Relaxed crystal structures

ThGeO4 (I41/amd), relaxed in r2SCAN:
{"group": "I4_1/amd", "origin": 2, "cell": {"a": 7.258, "c": 6.556}, "sites": [["Th", "4a", 0, 0.75, 0.125], ["Ge", "4b", 0, 0.25, 0.375], ["O", "16h", 0, 0.0682, 0.1981]]}

Rb2GeW3O12 (P4332), relaxed in r2SCAN:
{"group": "P4_332", "cell": {"a": 10.118}, "sites": [["Rb", "8c", -0.0071, -0.0071, -0.0071], ["Ge", "4b", 0.625, 0.625, 0.625], ["W", "12d", 0.125, 0.3665, 0.8835], ["O", "24e", 0.6884, 0.5025, 0.502], ["O", "24e", 0.3134, 0.5001, 0.5003]]}

GeSiO4 (C2221), relaxed in PBEsol:
{"group": "C222_1", "cell": {"a": 7.07, "b": 7.066, "c": 7.007}, "sites": [["Ge", "4b", 0, 0.1863, 0.25], ["Si", "4a", 0.3142, 0, 0], ["O", "8c", 0.1895, 0.0393, 0.1912], ["O", "8c", 0.4484, 0.1819, 0.9537]]}

GeSi2O6 (C2/c), relaxed in r2SCAN:
{"group": "I2/a", "cell": {"a": 8.711, "b": 4.864, "c": 10.884, "beta": 90.75}, "sites": [["Ge", "4e", 0.25, -0.0409, 0], ["Si", "8f", 0.0196, 0.2622, 0.1682], ["O", "8f", -0.0343, 0.0743, 0.2828], ["O", "8f", 0.1856, 0.165, 0.1189], ["O", "8f", -0.1051, 0.2511, 0.0566]]}

GeSiO4 (P3121), relaxed in HSE06:
{"group": "P3_121", "cell": {"a": 5.014, "c": 11.128}, "sites": [["Ge", "3a", 0.463, 0, "1/3"], ["Si", "3b", 0.4642, 0, "5/6"], ["O", "6c", 0.4083, 0.2897, 0.3906], ["O", "6c", 0.4098, 0.2722, 0.8833]]}

KGe2(AsO4)3 (R-3), relaxed in PBEsol:
{"group": "R-3", "cell": {"a": 8.285, "c": 23.325}, "sites": [["K", "3a", 0, 0, 0], ["K", "3b", 0, 0, 0.5], ["Ge", "6c", 0, 0, 0.1506], ["Ge", "6c", 0, 0, 0.3551], ["As", "18f", 0.279, 0.0011, 0.2487], ["O", "18f", 0.1143, -0.1036, 0.1964], ["O", "18f", 0.2085, 0.0384, 0.3129], ["O", "18f", 0.2095, 0.1157, 0.1011], ["O", "18f", -0.03, -0.1885, 0.4082]]}

ThGeO4 (I41/a), relaxed in r2SCAN:
{"group": "I4_1/a", "origin": 1, "cell": {"a": 5.152, "c": 11.547}, "sites": [["Ge", "4a", 0, 0, 0], ["Th", "4b", 0, 0, 0.5], ["O", "16f", 0.2544, 0.1486, 0.0788]]}

Ge4Si5O18 (C2), relaxed in r2SCAN:
{"group": "C2", "cell": {"a": 8.595, "b": 4.935, "c": 16.545, "beta": 90.18}, "sites": [["Si", "2a", 0, 0.459, 0], ["Ge", "4c", 0.2716, 0.2716, 0.1114], ["Si", "4c", 0.2296, 0.7705, 0.2228], ["Ge", "4c", -0.0012, 0.4614, 0.3341], ["Si", "4c", 0.2695, 0.2687, 0.446], ["O", "4c", 0.1402, 0.2658, 0.0313], ["O", "4c", 0.9467, 0.649, 0.0751], ["O", "4c", 0.7994, 0.0972, 0.1478], ["O", "4c", 0.2035, 0.0786, 0.1919], ["O", "4c", 0.0635, 0.6522, 0.2525], ["O", "4c", 0.8487, 0.2576, 0.2991], ["O", "4c", 0.1436, 0.2549, 0.3728], ["O", "4c", 0.9365, 0.6733, 0.4112], ["O", "4c", 0.2864, 0.572, 0.4813]]}
